Relaxed point defects in Mg2GeO4 (Fd-3m)

Each is one defect in a periodic cell, named by the atoms that it adds and removes. Nearby atoms may have rearranged, and its site needn't be the most stable one. Unless it was free, the lattice is the bulk crystal's, which may come from another functional.

One interstitial Ag atom (AgGe12Mg24O48, charge +2, atomic moments summing to 0.9 μB), relaxed in r2SCAN:
85
Lattice="8.248 -4.124 4.124 8.248 4.124 -4.124 4.124 8.248 4.124" pbc="T T T"
O 9.798 2.245 -2.083
O 8.189 4.192 -2.085
Mg 10.251 4.229 -2.067
O 10.272 6.242 -2.083
Mg 4.137 2.044 -2.039
Ge 7.209 3.116 -1.044
Ge 11.332 7.231 -1.048
O 12.364 2.093 -0.176
O 14.407 4.071 -0.111
O 12.239 10.358 -0.12
O 2.063 0.007 0.027
O 4.12 2.138 -0.049
O 8.206 2.054 0.029
Mg 10.222 2.186 0.048
O 6.175 4.137 0.002
O 10.292 4.166 -0.024
Mg 12.306 4.221 0.016
O 8.223 6.18 -0.021
O 12.383 6.229 0.019
Mg 8.262 8.168 0.028
O 10.317 8.24 0.028
O 6.138 -0.029 0.085
Ge 13.085 9.268 0.936
Ge 13.4 1.036 0.962
Ge 5.176 1.186 1.001
Ge 9.253 5.176 1.029
Mg 4.736 -1.447 2.044
O 8.324 0.025 2.014
Mg 10.347 0.002 2.032
O 12.37 0.009 1.998
Mg 8.246 2.051 2.047
O 10.322 2.057 2.024
O 14.407 2.07 2.011
Mg 16.479 2.093 2.046
O 12.366 4.111 2.013
Mg 14.412 4.07 2.013
O 14.38 6.085 2.014
Mg 12.352 6.168 2.047
O 4.056 0.266 2.078
O 6.22 2.132 2.079
O 4.158 4.12 2.057
Mg 6.202 4.148 2.051
O 8.249 4.122 2.072
O 16.465 4.143 2.051
O 6.211 6.166 2.088
O 10.292 6.178 2.083
O 16.675 7.714 2.066
O 8.25 8.211 2.11
Mg 10.258 8.231 2.098
O 12.278 8.198 2.087
Ag 15.413 9.215 2.056
O 10.325 10.29 2.056
Ge 7.37 -1.016 3.093
Ge 11.372 3.066 3.067
Ge 7.212 7.2 3.146
Ge 15.444 6.885 3.168
Mg 8.369 4.03 4.048
O 14.495 8.194 4.027
Mg 8.241 -4.109 4.112
O 8.315 -2.068 4.148
Mg 10.333 -2.049 4.112
O 10.324 -0.001 4.076
Mg 12.374 0.031 4.091
Mg 6.184 2.044 4.101
O 8.23 2.016 4.06
O 12.404 2.051 4.103
Mg 14.436 2.056 4.104
O 10.352 4.099 4.119
O 14.451 4.11 4.088
Mg 10.41 6.113 4.079
O 12.424 6.186 4.081
Mg 18.504 6.178 4.087
Mg 12.358 8.244 4.12
O 18.546 8.245 4.066
O 6.141 4.186 4.203
O 16.52 6.027 4.232
O 8.277 6.17 4.277
Ge 9.288 1.013 5.126
Ge 13.424 5.129 5.147
Mg 12.387 2.046 6.137
O 10.572 6.115 6.139
O 10.359 1.997 6.155
Mg 10.409 4.063 6.162
O 12.422 4.081 6.183
O 14.449 6.195 6.162

One interstitial Al atom (AlGe12Mg24O48, charge +3), loosely relaxed in r2SCAN:
85
Lattice="8.248 -4.124 4.124 8.248 4.124 -4.124 4.124 8.248 4.124" pbc="T T T"
O 6.237 2.113 -2.099
Mg 12.434 2.048 -2.015
O 8.256 4.209 -1.973
Mg 10.31 4.244 -2.04
O 10.261 6.237 -1.994
Ge 7.217 3.123 -1.009
Ge 11.353 7.238 -1.015
O 10.4 4 -0.079
O 14.452 0.004 -0.003
Mg 16.433 0.129 0.031
Mg 2.061 2.047 -0.013
Mg 10.341 1.986 -0.011
O 12.367 2.042 -0.011
O 4.121 2.054 -0.017
O 8.28 2.057 -0.022
Mg 4.106 4.098 -0.002
O 6.173 4.146 0.031
Mg 12.425 4.089 -0.016
O 14.417 4.112 0.014
O 10.376 8.315 0.028
O 12.624 10.284 -0.018
Mg 8.235 -0.055 0.064
O 1.917 0.094 0.135
O 12.342 6.18 0.058
O 8.216 6.16 0.304
Ge 5.12 0.98 0.997
Ge 13.402 1.022 1.038
Ge 9.346 4.858 0.968
Ge 13.328 9.016 1.111
O 14.461 10.273 1.803
O 8.387 8.363 1.911
O 8.253 -0.016 2.05
O 10.278 2.07 2.041
Mg 16.474 2.118 2.007
Mg 6.136 4.006 2.03
O 12.328 4.123 2.049
O 14.432 6.188 2.046
O 16.498 8.274 2.033
Mg 12.372 -2.024 2.054
O 4.097 -0.05 2.055
Mg 10.309 -0.015 2.062
O 12.362 0.007 2.074
O 6.168 1.996 2.051
Mg 8.224 1.984 2.066
O 14.439 2.072 2.066
O 4.141 4.141 2.063
O 8.211 4.064 2.079
Mg 14.424 4.121 2.066
O 16.482 4.124 2.071
O 10.016 6.141 2.106
Mg 12.408 6.109 2.119
Mg 10.364 8.381 2.07
O 6.301 6.206 2.196
Ge 8.087 6.687 2.204
O 12.301 8.112 2.163
Ge 7.209 -1.02 3.091
Ge 11.322 3.067 3.098
Ge 15.472 7.227 3.076
Mg 16.535 4.279 4.024
O 8.101 6.204 3.991
Al 6.272 6.672 4.019
O 8.244 -2.015 4.13
O 10.322 -0.016 4.118
Mg 6.186 1.995 4.111
O 8.235 2.023 4.112
O 12.361 2.042 4.131
Mg 14.352 2.049 4.062
O 6.189 4.077 4.102
O 10.288 4.124 4.124
O 14.476 4.076 4.135
O 12.382 6.129 4.138
O 16.522 6.249 4.119
Mg 18.556 6.238 4.113
O 10.292 8.183 4.091
O 14.406 8.257 4.081
Mg 8.271 4.016 4.158
Mg 10.378 6.149 4.204
Ge 9.288 1.009 5.145
Ge 13.438 5.107 5.194
Mg 12.308 2.047 6.13
O 10.303 2.06 6.197
Mg 10.318 4.112 6.191
O 12.379 4.071 6.217
O 10.307 6.167 6.187
O 14.453 6.187 6.181

One interstitial Al atom (AlGe12Mg24O48, charge +1), loosely relaxed in r2SCAN:
85
Lattice="8.248 -4.124 4.124 8.248 4.124 -4.124 4.124 8.248 4.124" pbc="T T T"
O 8.274 4.092 -2.082
Mg 8.264 6.162 -2.053
O 10.311 6.179 -2.07
Mg 10.363 4.136 -2.045
O 10.702 2.226 -1.892
Mg 12.661 2.3 -1.806
Ge 7.214 3.081 -1.045
Ge 11.339 7.211 -1.039
O 8.286 2.017 -0.076
O 12.058 10.432 -0.128
O 10.293 0.021 -0.017
Mg 16.445 0.02 -0.012
Mg 2.074 2.036 -0.006
O 4.115 2.061 -0.027
Mg 10.369 2.097 0.016
Mg 4.142 4.098 0.007
O 6.188 4.114 -0.011
O 14.453 4.11 -0.009
O 10.37 4.161 -0.014
Mg 12.376 4.205 0.046
Mg 6.198 6.173 0.008
O 8.241 6.198 -0.016
O 12.413 6.245 0.028
O 10.298 8.255 0.005
O 12.426 2.134 0.125
Ge 5.167 1.061 1.013
Ge 9.295 5.155 0.978
Ge 12.794 9.26 1
Al 15.08 9.264 1.011
Ge 13.423 1.037 1.093
O 8.305 4.042 1.928
O 8.289 -0.022 2.021
Mg 8.249 1.995 1.961
O 6.243 2.052 2.006
Mg 6.244 4.086 2.027
O 14.418 6.188 2.023
O 8.188 8.245 2.048
O 16.384 8.319 1.975
O 10.29 10.29 2.039
Mg 12.351 -2.056 2.066
Mg 10.329 -0.009 2.059
O 12.371 -0.021 2.078
O 4.174 0.109 2.124
O 10.33 2.055 2.058
O 14.48 2.057 2.104
O 4.154 4.129 2.082
O 12.414 4.148 2.064
Mg 14.453 4.112 2.054
O 16.497 4.09 2.069
O 6.157 6.146 2.069
O 10.245 6.152 2.105
Mg 12.337 6.171 2.077
Mg 10.155 8.189 2.105
O 12.066 8.128 2.171
Ge 7.287 -1.02 3.106
Ge 11.415 3.062 3.064
Ge 7.153 7.225 3.068
Ge 15.406 7.193 3.101
Mg 8.551 3.84 3.859
O 6.605 3.92 3.925
O 8.31 1.911 4.033
O 8.277 -2.075 4.146
O 10.361 -0.061 4.115
Mg 6.251 2.023 4.07
O 12.403 2.023 4.122
O 10.415 4.119 4.126
O 14.437 4.105 4.113
Mg 16.475 4.105 4.102
Mg 10.335 6.161 4.131
O 12.381 6.18 4.113
O 16.438 6.171 4.122
Mg 18.398 6.233 4.064
O 6.157 8.225 4.145
O 10.242 8.184 4.14
Mg 12.336 8.217 4.123
O 18.486 8.282 4.081
O 8.13 6.102 4.191
Ge 9.304 0.949 5.135
Ge 13.404 5.144 5.148
O 10.24 2.087 6.138
Mg 12.324 2.059 6.154
Mg 10.335 4.125 6.168
O 12.377 4.111 6.184
O 10.408 6.168 6.174
O 14.436 6.18 6.187

One interstitial Al atom (AlGe12Mg24O48, charge +2, atomic moments summing to 0.9 μB), loosely relaxed in r2SCAN:
85
Lattice="8.248 -4.124 4.124 8.248 4.124 -4.124 4.124 8.248 4.124" pbc="T T T"
Mg 12.421 2.053 -2.022
O 8.24 4.172 -2.017
Mg 10.288 4.251 -2
O 10.29 6.243 -2.031
Ge 7.222 3.109 -1.013
Ge 11.366 7.234 -1.027
Mg 16.419 0.132 0.035
Mg 2.065 2.045 -0.006
O 8.269 2.029 -0.028
Mg 10.316 2.029 0.007
O 12.348 2.049 -0.018
O 4.124 2.054 -0.016
Mg 4.115 4.1 -0.004
O 6.177 4.14 0.023
O 10.341 4.057 -0.022
Mg 12.389 4.103 -0.003
O 14.405 4.112 0.006
O 8.246 6.186 0.004
O 12.375 6.187 0.032
O 10.389 8.311 0.016
O 12.597 10.278 0.01
Mg 8.234 -0.06 0.069
O 1.906 0.092 0.154
Ge 5.115 0.98 1.008
Ge 13.389 1.026 1.027
Ge 9.303 5.038 1.007
Ge 13.317 9.009 1.129
O 14.431 10.275 1.838
O 8.376 8.367 1.919
O 6.172 2.001 2.049
O 14.432 2.067 2.042
Mg 16.485 2.106 2.034
Mg 6.155 4.021 2.03
O 14.427 6.187 2.046
O 16.495 8.266 2.033
O 10.36 10.333 2.032
O 10.334 -2.065 2.068
Mg 12.382 -2.035 2.052
O 4.083 -0.038 2.072
O 8.255 -0.014 2.057
Mg 10.313 -0.02 2.061
O 12.367 -0.005 2.068
Mg 8.236 1.996 2.055
O 10.294 2.043 2.053
O 8.226 4.025 2.06
O 4.151 4.143 2.055
O 12.369 4.095 2.053
Mg 14.432 4.117 2.061
O 16.484 4.133 2.053
O 10.312 6.146 2.081
Mg 12.385 6.092 2.114
Mg 10.358 8.319 2.067
O 6.201 6.215 2.23
O 12.307 8.104 2.181
Ge 8.013 6.692 2.268
Ge 7.203 -1.021 3.092
Ge 11.329 3.067 3.089
Ge 15.47 7.22 3.079
Mg 14.383 2.044 4.046
Mg 16.546 4.224 4.024
O 8.24 -2.012 4.135
O 10.329 -0.013 4.115
Mg 6.19 1.997 4.108
O 8.237 2.03 4.11
O 12.373 2.044 4.127
Mg 8.27 4.033 4.14
O 6.183 4.084 4.115
O 10.293 4.117 4.124
O 14.473 4.075 4.138
O 8.07 6.21 4.094
O 16.518 6.225 4.112
Mg 18.556 6.224 4.118
Al 6.239 6.665 4.062
O 10.285 8.18 4.109
O 18.558 8.245 4.111
O 14.415 8.265 4.086
Mg 10.382 6.145 4.175
O 12.397 6.13 4.154
Ge 9.292 1.014 5.139
Ge 13.442 5.103 5.2
Mg 12.323 2.051 6.131
O 10.312 2.061 6.194
Mg 10.312 4.11 6.184
O 12.37 4.081 6.225
O 10.304 6.168 6.182

One interstitial Ni atom (Ge12Mg24NiO48, charge +4), loosely relaxed in r2SCAN:
85
Lattice="8.248 -4.124 4.124 8.248 4.124 -4.124 4.124 8.248 4.124" pbc="T T T"
Mg 12.455 2.062 -1.994
O 8.272 4.202 -1.992
Mg 10.316 4.197 -2.045
O 10.278 6.204 -2.022
Ge 7.226 3.126 -1.021
Ge 11.356 7.232 -1.035
O 10.387 4.031 -0.053
Mg 16.447 0.078 0.02
Mg 2.082 2.047 -0.023
O 4.118 2.046 -0.012
O 8.286 2.058 -0.03
O 12.361 2.053 -0.005
Mg 12.426 4.099 -0.012
O 14.434 4.095 0.012
O 6.174 4.151 0.009
O 10.384 8.313 0.015
O 12.586 10.289 0.015
O 1.971 -0.082 0.082
Mg 8.234 -0.052 0.09
Mg 10.351 2.015 0.065
O 12.373 6.214 0.054
O 8.182 6.182 0.329
Ge 5.118 0.977 1.009
Ge 13.405 1.024 1.027
Ge 9.314 4.883 0.99
Ge 13.246 9.029 1.195
O 14.427 10.285 1.836
O 8.378 8.412 1.896
Mg 12.375 -1.999 2.047
O 14.454 2.075 2.035
Mg 16.485 2.109 1.987
Mg 6.138 3.997 1.992
O 12.338 4.127 2.046
O 14.434 6.227 2.009
O 16.497 8.298 2.021
O 10.378 10.36 2.008
O 10.333 -2.071 2.07
O 4.095 -0.048 2.069
O 8.262 -0.016 2.065
Mg 10.31 -0.017 2.069
O 12.363 0.014 2.067
O 6.168 2.004 2.059
Mg 8.225 1.985 2.07
O 10.276 2.069 2.07
O 4.149 4.15 2.059
O 8.192 4.055 2.091
Mg 14.435 4.125 2.056
O 16.488 4.116 2.059
Mg 12.42 6.099 2.123
O 9.971 6.168 2.135
Mg 10.339 8.379 2.077
O 6.291 6.22 2.198
Ge 8.057 6.759 2.223
O 12.256 8.08 2.206
Ge 7.234 -1.041 3.1
Ge 11.333 3.076 3.1
Ge 15.469 7.251 3.062
Mg 14.345 2.048 4.002
Mg 16.525 4.277 4.01
O 8.098 6.228 3.995
Ni 6.25 6.374 4.046
O 8.285 -2.062 4.117
O 10.322 -0.017 4.122
Mg 12.351 -0.022 4.116
Mg 6.199 1.969 4.096
O 8.225 2.036 4.114
O 12.368 2.042 4.124
O 10.305 4.139 4.124
O 14.475 4.069 4.128
O 6.187 4.284 4.107
O 12.413 6.134 4.14
Mg 18.494 6.246 4.094
O 16.494 6.254 4.108
O 10.283 8.18 4.104
O 18.575 8.249 4.111
O 14.403 8.284 4.064
Mg 8.311 4.012 4.153
Mg 10.432 6.153 4.217
Ge 9.286 1.013 5.138
Ge 13.448 5.098 5.197
Mg 12.292 2.053 6.111
O 10.295 2.069 6.19
Mg 10.324 4.12 6.189
O 12.382 4.064 6.213
O 10.322 6.166 6.191

One interstitial Ni atom (Ge12Mg24NiO48), loosely relaxed in r2SCAN:
85
Lattice="8.248 -4.124 4.124 8.248 4.124 -4.124 4.124 8.248 4.124" pbc="T T T"
O 8.264 4.112 -2.071
O 10.311 6.192 -2.068
Mg 10.359 4.162 -2.034
Mg 8.264 6.18 -2.049
O 10.586 2.281 -1.826
Ge 7.213 3.092 -1.035
Ge 11.34 7.221 -1.029
O 12.103 10.399 -0.082
O 2.041 -0.009 0.027
Mg 8.232 -0.005 0.006
O 10.296 0.027 0.005
O 14.415 0.027 -0.014
Mg 16.474 0.022 -0.001
Mg 2.08 2.042 -0.002
O 8.273 2.042 -0.04
O 4.124 2.068 -0.022
Mg 4.14 4.109 0.006
O 6.185 4.13 -0.006
O 14.459 4.114 0.007
O 10.37 4.176 0.009
Mg 12.389 4.168 0.021
Mg 6.203 6.186 0.019
O 8.248 6.207 -0.009
O 12.399 6.223 0.019
O 10.287 8.262 0.005
Mg 10.365 2.103 0.051
O 12.437 2.113 0.08
Ge 5.176 1.051 1.01
Ge 9.304 5.175 1.005
Ge 12.904 9.297 1.03
Ge 13.433 1.041 1.078
Ni 14.891 9.215 1.079
O 8.286 -0.002 2.042
O 6.244 2.046 2.006
Mg 8.264 2.037 2.016
Mg 6.236 4.094 2.022
O 8.309 4.08 1.977
O 14.42 6.178 2.033
O 16.537 8.284 2.023
O 10.286 10.305 2.048
O 10.309 -2.055 2.074
Mg 12.342 -2.057 2.056
Mg 10.33 -0.004 2.059
O 12.38 -0.01 2.079
O 4.18 0.077 2.102
O 10.336 2.053 2.069
O 14.477 2.068 2.105
O 4.141 4.133 2.073
O 12.41 4.142 2.06
Mg 14.454 4.125 2.064
O 16.505 4.105 2.072
O 6.166 6.157 2.069
O 10.294 6.182 2.089
Mg 12.358 6.182 2.064
O 8.181 8.242 2.066
Mg 10.163 8.209 2.1
O 12.105 8.181 2.134
Mg 4.312 -1.918 2.197
Ge 15.42 7.262 3.045
Ge 7.272 -1.019 3.105
Ge 11.398 3.079 3.078
Ge 7.182 7.176 3.132
O 6.485 3.875 3.893
Mg 8.446 3.981 3.973
O 8.278 -2.066 4.148
O 10.356 -0.046 4.116
Mg 6.244 2.007 4.081
O 8.319 1.974 4.07
O 12.402 2.037 4.128
O 10.392 4.127 4.126
O 14.433 4.111 4.115
Mg 16.467 4.128 4.118
Mg 10.344 6.179 4.128
O 12.387 6.193 4.115
O 16.429 6.2 4.109
Mg 18.408 6.234 4.075
O 10.291 8.216 4.127
O 8.281 6.155 4.151
Ge 9.312 0.98 5.145
Ge 13.414 5.155 5.153
O 10.293 2.073 6.159
Mg 12.352 2.06 6.166
Mg 10.344 4.131 6.177
O 12.383 4.118 6.191
O 10.387 6.183 6.181

One interstitial Ni atom (Ge12Mg24NiO48, charge -2), loosely relaxed in r2SCAN:
85
Lattice="8.248 -4.124 4.124 8.248 4.124 -4.124 4.124 8.248 4.124" pbc="T T T"
O 8.321 4.292 -2.097
Mg 8.293 6.226 -2.06
O 10.351 6.221 -2.07
Mg 10.358 4.173 -2.028
O 10.619 2.279 -1.781
Ge 7.391 2.925 -1.204
Ge 11.383 7.256 -1.021
O 12.133 10.41 -0.159
O 6.294 4.021 -0.102
Mg 8.229 0.001 0.018
O 14.427 0.039 -0.02
Mg 16.487 0.014 0
Mg 2.087 2.037 0.006
O 4.105 2.05 -0.033
Mg 4.215 4.071 -0.028
Mg 12.387 4.148 0.006
O 14.45 4.114 0.006
O 10.368 4.169 0.023
Mg 6.247 6.11 -0.013
O 8.263 6.228 -0.01
O 12.388 6.188 0.002
O 10.271 8.26 -0.033
O 10.291 0.02 0.063
Mg 10.357 2.096 0.096
O 12.446 2.103 0.075
O 8.316 2.021 0.152
Ge 5.171 1.056 1.003
Ge 9.288 5.167 1.003
Ge 13.44 1.031 1.076
Ni 14.695 9.073 1.243
Ge 12.709 9.715 1.465
O 6.224 2.027 2.038
O 4.175 4.111 2.019
Mg 6.255 4.066 2.011
O 8.312 4.098 2.018
O 6.195 6.134 2.033
O 14.395 6.122 2.024
Mg 12.351 6.196 2.043
O 8.163 8.234 2.034
O 16.601 8.302 1.992
O 10.102 10.264 1.979
O 10.297 -2.062 2.076
Mg 4.287 -1.956 2.134
O 8.284 -0.008 2.072
Mg 10.323 -0.002 2.075
O 12.363 0.004 2.072
O 4.179 0.062 2.09
Mg 8.263 2.043 2.083
O 10.348 2.048 2.115
O 14.475 2.086 2.089
O 12.402 4.136 2.061
Mg 14.443 4.118 2.061
O 16.501 4.112 2.051
Mg 4.142 6.155 2.056
O 10.281 6.174 2.079
Mg 10.169 8.219 2.076
O 12.094 8.102 2.172
Ge 15.352 7.332 2.964
Ge 7.256 -1.024 3.103
Ge 11.412 3.075 3.104
Ge 7.192 7.161 3.108
O 6.446 3.894 3.912
Mg 8.392 4.055 4.017
O 16.39 6.24 4.025
O 8.286 -2.053 4.129
O 10.371 -0.044 4.115
Mg 6.212 2.032 4.097
O 8.307 1.995 4.097
O 12.437 2.02 4.127
O 10.389 4.128 4.127
O 14.435 4.085 4.108
Mg 16.467 4.154 4.096
O 8.302 6.181 4.127
Mg 10.347 6.188 4.107
O 12.387 6.177 4.122
Mg 18.421 6.231 4.061
O 6.185 8.226 4.136
O 10.284 8.22 4.131
Ge 9.321 0.988 5.137
Ge 13.424 5.144 5.139
O 10.317 2.067 6.133
Mg 16.42 6.191 6.127
Mg 10.366 4.123 6.173
O 12.397 4.115 6.175
O 10.384 6.182 6.17

One interstitial Ni atom (Ge12Mg24NiO48, charge -1, atomic moments summing to 0.8 μB), loosely relaxed in r2SCAN:
85
Lattice="8.248 -4.124 4.124 8.248 4.124 -4.124 4.124 8.248 4.124" pbc="T T T"
O 8.282 4.184 -2.08
Mg 8.282 6.198 -2.055
O 10.333 6.205 -2.064
Mg 10.369 4.167 -2.03
O 10.62 2.282 -1.788
Ge 7.277 3.036 -1.091
Ge 11.366 7.244 -1.015
O 12.116 10.415 -0.15
O 2.052 -0.016 0.023
O 10.293 0.024 0.04
O 14.421 0.033 -0.021
Mg 2.088 2.038 0.003
O 8.285 2.035 0.037
O 4.12 2.06 -0.034
Mg 4.167 4.094 -0.008
O 6.229 4.086 -0.039
O 14.457 4.112 0.004
O 10.365 4.168 0.016
Mg 12.388 4.155 0.011
Mg 6.222 6.156 0.007
O 8.254 6.213 -0.014
O 12.391 6.193 0.006
O 10.271 8.264 -0.012
Mg 10.373 2.099 0.081
O 12.447 2.108 0.073
Ge 5.174 1.053 1.007
Ge 9.294 5.169 1.005
Ge 13.438 1.036 1.072
Ni 14.766 9.097 1.213
Ge 12.781 9.618 1.347
O 6.235 2.039 2.018
Mg 8.259 2.04 2.045
O 4.151 4.119 2.039
Mg 6.233 4.087 2.04
O 8.303 4.084 1.991
O 14.414 6.137 2.033
Mg 4.125 6.166 2.047
Mg 12.361 6.192 2.046
O 8.18 8.244 2.049
O 16.572 8.292 2.002
O 10.224 10.298 2.025
O 10.309 -2.062 2.073
O 8.285 -0.005 2.051
Mg 10.328 -0.008 2.067
O 12.378 -0.006 2.076
O 4.183 0.067 2.093
O 10.339 2.048 2.089
O 14.481 2.07 2.097
O 12.407 4.135 2.058
Mg 14.45 4.116 2.059
O 16.504 4.104 2.057
O 6.185 6.152 2.05
O 10.288 6.171 2.081
Mg 10.175 8.2 2.084
Mg 4.302 -1.941 2.15
O 12.099 8.122 2.157
Ge 15.384 7.299 3
Ge 7.265 -1.024 3.1
Ge 11.4 3.079 3.089
Ge 7.193 7.17 3.122
O 6.46 3.882 3.917
Mg 8.405 4.028 3.992
Mg 18.421 6.23 4.05
Mg 8.233 -4.106 4.106
O 8.284 -2.064 4.137
O 10.36 -0.048 4.11
Mg 6.225 2.022 4.09
O 8.311 1.984 4.076
O 12.417 2.03 4.123
O 10.382 4.127 4.12
O 14.439 4.097 4.109
Mg 16.469 4.141 4.103
O 8.298 6.171 4.132
Mg 10.347 6.182 4.112
O 12.39 6.18 4.115
O 16.415 6.225 4.067
O 10.288 8.22 4.127
Mg 12.354 8.233 4.13
Ge 9.312 0.983 5.133
Ge 13.423 5.148 5.142
O 10.302 2.069 6.134
Mg 10.356 4.124 6.167
O 12.391 4.117 6.173
O 10.389 6.18 6.171
Mg 16.454 6.191 6.152

One interstitial Ni atom (Ge12Mg24NiO48, charge +3, atomic moments summing to 2.8 μB), loosely relaxed in r2SCAN:
85
Lattice="8.248 -4.124 4.124 8.248 4.124 -4.124 4.124 8.248 4.124" pbc="T T T"
O 6.225 2.101 -2.095
Mg 12.422 2.045 -2.025
O 8.253 4.196 -1.986
Mg 10.289 4.206 -2.015
O 10.265 6.215 -2.009
Ge 7.213 3.109 -1.011
Ge 11.353 7.23 -1.022
O 10.402 4.001 -0.065
Mg 10.339 1.987 -0.001
O 12.366 2.047 -0.013
O 4.107 2.053 -0.012
O 8.273 2.053 -0.013
Mg 4.11 4.108 -0.003
O 6.173 4.138 0.019
Mg 12.425 4.088 -0.021
O 14.422 4.112 0.008
Mg 14.43 6.132 -0.01
O 12.344 6.172 0.047
O 10.364 8.302 0.015
O 12.523 10.302 0.012
Mg 8.238 -0.051 0.06
O 1.955 0.115 0.103
Mg 16.398 0.097 0.057
O 8.236 6.165 0.278
Ge 5.125 0.985 0.995
Ge 13.394 1.026 1.039
Ge 9.357 4.879 0.974
Ge 13.324 9.073 1.124
O 8.377 8.356 1.918
O 14.434 10.29 1.918
O 4.078 -0.05 2.03
O 10.282 2.067 2.045
Mg 16.475 2.112 2.019
Mg 6.141 4.014 2.024
O 12.335 4.123 2.046
O 14.433 6.186 2.043
O 16.494 8.272 2.031
O 10.327 -2.06 2.072
Mg 12.371 -2.027 2.056
O 8.256 -0.02 2.055
Mg 10.311 -0.01 2.059
O 12.36 0.007 2.077
O 6.167 2.002 2.054
Mg 8.226 1.986 2.067
O 14.441 2.072 2.062
O 4.141 4.139 2.063
O 8.221 4.066 2.074
Mg 14.425 4.123 2.063
O 16.486 4.121 2.065
Mg 12.407 6.117 2.11
O 6.305 6.171 2.088
O 10.05 6.152 2.094
Mg 10.364 8.361 2.061
Ge 8.068 6.68 2.21
O 12.309 8.122 2.155
Ge 7.214 -1.029 3.094
Ge 11.33 3.068 3.097
Ge 15.467 7.227 3.076
Mg 16.531 4.264 4.025
O 8.196 6.167 3.979
Ni 6.284 6.623 4.008
O 8.25 -2.038 4.134
Mg 10.301 -2.013 4.122
O 10.322 0.007 4.118
O 8.229 2.032 4.112
O 12.366 2.047 4.135
Mg 14.358 2.047 4.056
O 6.179 4.113 4.112
O 10.303 4.12 4.13
O 14.474 4.081 4.13
O 12.388 6.132 4.138
O 16.513 6.24 4.119
Mg 18.54 6.229 4.111
O 10.296 8.189 4.093
O 18.555 8.248 4.12
O 14.409 8.251 4.093
Mg 8.279 4.022 4.153
Mg 10.384 6.149 4.199
Ge 9.284 1.025 5.149
Ge 13.444 5.113 5.192
Mg 12.324 2.05 6.142
O 10.307 2.068 6.197
Mg 10.317 4.114 6.193
O 12.401 4.08 6.243
O 10.307 6.167 6.189
